Relaxed structures: R-3c Ga2O3(10-11) on P63mc MgTe(10-10)

3 cells of Ga2O3(10-11) on 2 of MgTe(10-10), with [2-31-1] along [1-21-3]; the film is strained by −0.6% and −3.1% in the plane and +1.5% along its normal. The learned potential PET-MAD placed the film on the substrate, for up to three pairs of terminations. DFT then relaxed up to 6 Å on each side of the interface, with the rest of the substrate held and the rest of the film rigid, and the same atoms of each slab alone.

The interface (54 Ga, 20 Mg, 81 O and 20 Te atoms), relaxed in r2SCAN+rVV10:
175
Lattice="4.5544 7.4361 0 -4.5544 7.4361 0 0 0 50.4" pbc="T T F"
Te -0.002 4.424 6.828
Te -0.002 11.861 6.828
Mg 0.001 6.939 7.687
Mg 0.001 14.375 7.687
Mg -2.278 3.749 8.25
Mg 2.276 3.749 8.25
Te -2.275 8.317 8.385
Te 2.28 8.317 8.385
Te -2.277 4.636 10.955
Te 2.277 4.636 10.955
Mg -2.279 7.42 11.046
Mg 2.276 7.42 11.046
Te 0 0.947 12.3
Mg 0 3.738 12.3
Te 0 8.383 12.3
Mg 0 11.174 12.3
Mg 0 0.02 14.929
Te 0 4.665 14.929
Mg 0 7.456 14.929
Te 0 12.101 14.929
Mg -2.277 3.738 16.244
Mg 2.277 3.738 16.244
Te -2.277 8.383 16.244
Te 2.277 8.383 16.244
Te -2.277 4.665 18.873
Te 2.277 4.665 18.873
Mg -2.277 7.456 18.873
Mg 2.277 7.456 18.873
Mg -0.022 3.535 19.941
Te 0.021 8.384 20.109
Te -0.024 0.809 20.229
Mg 0.014 11.143 20.189
Te 0.234 12.467 22.776
Te -0.462 3.722 23.012
Te -2.11 8.83 23.063
Mg -0.409 0.849 23.167
Mg -1.721 6.171 23.413
Te 1.439 7.305 23.351
Mg 0.477 9.974 24.06
Mg 2.12 4.392 24.232
O 3.748 8.475 25.128
O -1.267 5.818 25.273
O -1.045 10.788 25.274
Ga -1.578 3.997 25.471
Ga 2.804 6.921 25.587
Ga -1.793 9.011 25.624
O 1.469 10.307 25.808
O 1.447 5.21 25.975
O -3.048 7.703 26.13
Ga 0.047 6.49 26.379
Ga 0.096 11.6 26.527
Ga 0.174 1.575 26.577
O -0.389 8.309 26.654
O -0.528 13.362 26.721
O -0.484 3.348 26.823
O 1.929 7.468 27.218
O -2.751 4.88 27.301
O -2.665 9.902 27.27
Ga 1.173 9.162 27.525
Ga 1.187 4.202 27.586
Ga -3.342 6.621 27.597
O -0.184 5.655 28.079
O -0.179 10.578 28.093
O -0.178 0.69 28.178
Ga -1.499 4.174 28.529
Ga 3.079 6.671 28.537
Ga -1.497 9.134 28.577
O 2.369 4.937 28.881
O -2.182 7.402 28.905
O 2.338 9.88 28.863
O 0.207 3.416 29.337
O 0.203 8.356 29.3
O 0.206 13.316 29.332
Ga -0.519 1.706 29.744
Ga -0.501 6.637 29.708
Ga -0.502 11.607 29.724
O -1.826 5.137 30.165
O 2.706 7.619 30.17
O -1.827 10.107 30.172
Ga 1.398 4.163 30.607
Ga -3.149 6.639 30.602
Ga 1.388 9.108 30.585
O 0.695 5.889 30.978
O -3.86 8.367 30.978
O 0.694 10.846 30.978
O -1.443 2.439 31.415
O -1.443 7.397 31.415
O -1.443 12.354 31.415
Ga -2.148 4.167 31.795
Ga 2.407 6.645 31.795
Ga -2.148 9.124 31.795
O 1.086 3.192 32.239
O -3.469 5.67 32.239
O 1.086 8.149 32.239
Ga -0.235 1.694 32.686
Ga -0.234 6.651 32.686
Ga -0.234 11.608 32.686
O -0.942 4.92 33.067
O 3.612 7.399 33.067
O -0.942 9.878 33.067
O 1.473 5.888 33.499
O -3.081 8.367 33.499
O 1.473 10.845 33.499
Ga 0.769 4.156 33.878
Ga -3.785 6.635 33.878
Ga 0.769 9.113 33.878
O -0.553 2.659 34.325
O -0.553 7.617 34.325
O -0.553 12.574 34.325
Ga -1.872 4.162 34.769
Ga 2.682 6.64 34.769
Ga -1.872 9.119 34.769
O 1.976 3.41 35.149
O -2.579 5.889 35.149
O 1.976 8.367 35.149
O -0.161 4.918 35.585
O 4.393 7.397 35.585
O -0.161 9.876 35.585
Ga -0.866 1.688 35.965
Ga -0.866 6.645 35.965
Ga -0.866 11.603 35.965
O 2.367 5.67 36.41
O -2.187 8.149 36.41
O 2.367 10.628 36.41
Ga 1.047 4.172 36.856
Ga -3.508 6.651 36.856
Ga 1.047 9.13 36.856
O 0.339 2.442 37.237
O 0.339 7.399 37.237
O 0.339 12.357 37.237
O -1.8 5.888 37.67
O 2.754 8.367 37.67
O -1.8 10.845 37.67
Ga -2.504 4.156 38.048
Ga 2.051 6.635 38.048
Ga -2.504 9.113 38.048
O 0.713 5.162 38.44
O -3.842 7.64 38.44
O 0.713 10.119 38.44
Ga -0.618 1.676 38.963
Ga -0.618 6.633 38.963
Ga -0.618 11.59 38.963
O -1.305 3.395 39.322
O 3.25 5.873 39.322
O -1.305 8.352 39.322
O 1.074 2.418 39.796
O 1.074 7.375 39.796
O 1.074 12.333 39.796
Ga 0.39 4.172 39.995
Ga 0.39 9.13 39.995
Ga 0.39 14.087 39.995
O -0.949 5.581 40.581
O 3.606 8.06 40.581
O -0.949 10.538 40.581
Ga -2.281 4.158 41.159
Ga 2.274 6.637 41.159
Ga -2.281 9.116 41.159
O 1.502 4.938 41.264
O -3.052 7.417 41.264
O 1.502 9.896 41.264
O -0.72 3.239 42.067
O -0.72 8.197 42.067
O -0.72 13.154 42.067
Ga -0.951 6.374 42.342
Ga 3.603 8.852 42.342
Ga -0.951 11.331 42.342
O -2.503 5.35 42.738
O 2.051 7.829 42.738
O -2.503 10.308 42.738
Ga 0.731 4.139 42.855
Ga -3.824 6.618 42.855
Ga 0.731 9.097 42.855
O 0.186 0.713 43.579
O 0.186 5.67 43.579
O 0.186 10.627 43.579

The strained slab of R-3c Ga2O3(10-11) alone (54 Ga and 81 O atoms), relaxed in r2SCAN+rVV10:
135
Lattice="4.5544 7.4361 0 -4.5544 7.4361 0 0 0 32" pbc="T T F"
O -1.317 5.668 6.751
O 3.237 8.147 6.751
O -1.317 10.625 6.751
Ga -1.857 4.138 7.477
Ga 2.697 6.617 7.477
Ga -1.857 9.095 7.478
O 1.373 5.351 7.59
O -3.182 7.83 7.59
O 1.373 10.308 7.59
Ga -0.184 1.417 7.982
Ga -0.183 6.375 7.982
Ga -0.183 11.332 7.982
O -0.41 3.239 8.271
O -0.41 8.197 8.271
O -0.41 13.154 8.271
O -2.621 4.942 9.062
O 1.933 7.421 9.062
O -2.621 9.9 9.062
Ga 1.16 4.162 9.169
Ga -3.394 6.64 9.169
Ga 1.16 9.119 9.169
O -0.173 0.628 9.745
O -0.173 5.586 9.745
O -0.174 10.543 9.745
Ga -1.509 4.178 10.335
Ga 3.045 6.656 10.335
Ga -1.509 9.135 10.335
O 2.359 4.904 10.529
O -2.196 7.382 10.529
O 2.359 9.861 10.529
O 0.186 3.4 11.004
O 0.186 8.358 11.004
O 0.186 13.315 11.004
Ga -0.501 1.679 11.355
Ga -0.501 6.637 11.355
Ga -0.501 11.594 11.355
O -1.836 5.165 11.886
O 2.718 7.643 11.886
O -1.836 10.122 11.886
Ga 1.391 4.167 12.271
Ga -3.164 6.646 12.271
Ga 1.391 9.124 12.271
O 0.672 5.895 12.654
O -3.882 8.374 12.654
O 0.672 10.853 12.654
O -1.465 2.446 13.09
O -1.465 7.403 13.09
O -1.465 12.361 13.09
Ga -2.17 4.173 13.47
Ga 2.384 6.652 13.47
Ga -2.17 9.131 13.47
O 1.063 3.198 13.915
O 1.063 8.156 13.915
O 1.063 13.113 13.915
Ga -0.257 1.7 14.362
Ga -0.257 6.658 14.362
Ga -0.257 11.615 14.362
O -0.965 4.927 14.742
O 3.59 7.406 14.742
O -0.965 9.884 14.742
O 1.45 5.894 15.175
O -3.104 8.373 15.175
O 1.45 10.852 15.175
Ga 0.747 4.163 15.554
Ga -3.808 6.641 15.554
Ga 0.747 9.12 15.554
O -0.576 2.666 16.001
O -0.576 7.623 16.001
O -0.576 12.581 16.001
Ga -1.895 4.168 16.445
Ga 2.66 6.647 16.445
Ga -1.895 9.126 16.445
O 1.953 3.417 16.825
O -2.601 5.895 16.825
O 1.953 8.374 16.825
O -0.184 4.925 17.261
O 4.371 7.403 17.261
O -0.184 9.882 17.261
Ga -0.889 1.694 17.641
Ga -0.889 6.652 17.641
Ga -0.889 11.609 17.641
O 2.345 5.677 18.086
O -2.21 8.156 18.086
O 2.345 10.634 18.086
Ga 1.024 4.179 18.532
Ga -3.53 6.658 18.532
Ga 1.024 9.136 18.532
O 0.317 2.448 18.913
O 0.317 7.406 18.913
O 0.317 12.363 18.913
O -1.823 5.894 19.346
O 2.732 8.373 19.346
O -1.823 10.852 19.346
Ga -2.526 4.163 19.724
Ga 2.028 6.641 19.724
Ga -2.526 9.12 19.724
O 0.69 5.168 20.116
O -3.864 7.647 20.116
O 0.69 10.126 20.116
Ga -0.64 1.682 20.639
Ga -0.64 6.64 20.639
Ga -0.64 11.597 20.639
O -1.327 3.401 20.997
O 3.227 5.88 20.997
O -1.327 8.359 20.997
O 1.052 2.424 21.472
O 1.052 7.382 21.472
O 1.052 12.339 21.472
Ga 0.368 4.179 21.67
Ga 0.368 9.136 21.67
Ga 0.368 14.094 21.67
O -0.971 5.588 22.257
O 3.583 8.066 22.257
O -0.971 10.545 22.257
Ga -2.303 4.165 22.835
Ga 2.251 6.644 22.835
Ga -2.303 9.122 22.835
O 1.48 4.945 22.94
O -3.074 7.424 22.94
O 1.48 9.902 22.94
O -0.742 3.246 23.743
O -0.742 8.203 23.743
O -0.742 13.161 23.743
Ga -0.973 6.38 24.018
Ga 3.581 8.859 24.018
Ga -0.973 11.338 24.018
O -2.525 5.357 24.414
O 2.029 7.836 24.414
O -2.525 10.314 24.414
Ga 0.708 4.146 24.531
Ga -3.846 6.624 24.531
Ga 0.708 9.103 24.531
O 0.163 0.719 25.254
O 0.163 5.677 25.254
O 0.163 10.634 25.254
